Relaxed surfaces of La3Sb2S (P-3m1)

Miller indices refer to the conventional cell with roughly a = 4.4 Å, c = 11.1 Å. A slab's termination, or an adsorbate's site, needn't be the most stable one. Unless it was free, the lattice is the bulk crystal's, which may come from another functional.

A (10-12) slab (15 La, 5 S and 10 Sb atoms), relaxed in r2SCAN+rVV10:
30
Lattice="4.4713 0 0 0 13.367 0 0 0 28.4953" pbc="T T F"
Sb 2.236 6.542 7.705
La 0 8.904 7.945
Sb 2.236 11.239 7.879
La 0 4.245 7.973
S 2.236 2.155 8.061
La 0 0.094 8.28
Sb 0 4.312 11.045
La 2.236 6.649 11.036
La 2.236 1.998 11.082
Sb 0 8.968 11.093
S 0 13.309 11.144
La 2.236 11.257 11.216
La 0 4.393 14.248
Sb 2.236 6.718 14.235
S 2.236 11.077 14.248
La 0 13.129 14.171
Sb 2.236 2.068 14.261
La 0 9.024 14.324
La 2.236 10.897 17.28
La 2.236 6.788 17.413
S 0 8.844 17.351
Sb 0 13.185 17.402
La 2.236 2.137 17.46
Sb 0 4.474 17.45
La 0 8.692 20.216
S 2.236 6.631 20.434
La 0 4.542 20.522
La 0 13.249 20.55
Sb 2.236 10.914 20.617
Sb 2.236 2.244 20.79

A (10-13) slab (30 La, 10 S and 20 Sb atoms), relaxed in r2SCAN+rVV10:
60
Lattice="8.9426 0 0 2.2356 15.9263 0 0 0 28.8847" pbc="T T F"
S 8.943 4.055 8.014
La 2.067 5.929 8.255
La 6.876 5.927 8.254
Sb 4.472 8.062 8.399
Sb 8.942 8.206 8.461
La 2.268 10.406 9.151
La 6.675 10.408 9.153
Sb 8.946 12.643 9.519
Sb 4.468 12.671 9.521
La 2.227 14.724 10.406
La 6.715 14.708 10.42
S 2.25 0.824 10.608
S 6.693 0.826 10.604
La 8.943 2.9 10.684
La 4.47 2.772 11.002
Sb 2.261 5.142 11.241
Sb 6.681 5.141 11.241
La 4.472 7.464 11.73
La 8.942 7.491 11.738
Sb 2.242 9.742 12.206
Sb 6.701 9.742 12.205
La 4.473 11.972 12.799
La 8.941 11.973 12.794
S 2.235 13.994 13.178
S 6.707 13.989 13.191
La 2.229 0.093 13.54
La 6.713 0.089 13.542
Sb 8.942 2.364 13.934
Sb 4.471 2.35 14.036
La 2.236 4.629 14.442
La 6.707 4.629 14.442
Sb 8.942 6.908 14.849
Sb 4.472 6.893 14.951
La 2.243 9.165 15.344
La 6.701 9.168 15.342
S 4.472 11.19 15.707
S 8.942 11.195 15.694
La 2.234 13.211 16.086
La 6.708 13.21 16.091
Sb 4.465 15.442 16.679
Sb 8.949 15.442 16.68
La 4.472 1.766 17.147
La 8.942 1.793 17.155
Sb 2.21 4.115 17.644
Sb 6.732 4.116 17.644
La 8.943 6.485 17.883
La 4.47 6.358 18.201
S 2.221 8.433 18.276
S 6.721 8.431 18.281
La 4.48 10.459 18.479
La 8.934 10.475 18.464
Sb 2.239 12.512 19.364
Sb 6.704 12.541 19.365
La 4.439 14.778 19.733
La 8.975 14.776 19.732
Sb 4.472 1.051 20.423
Sb 8.942 1.195 20.486
La 2.405 3.329 20.63
La 6.538 3.33 20.631
S 4.471 5.202 20.871
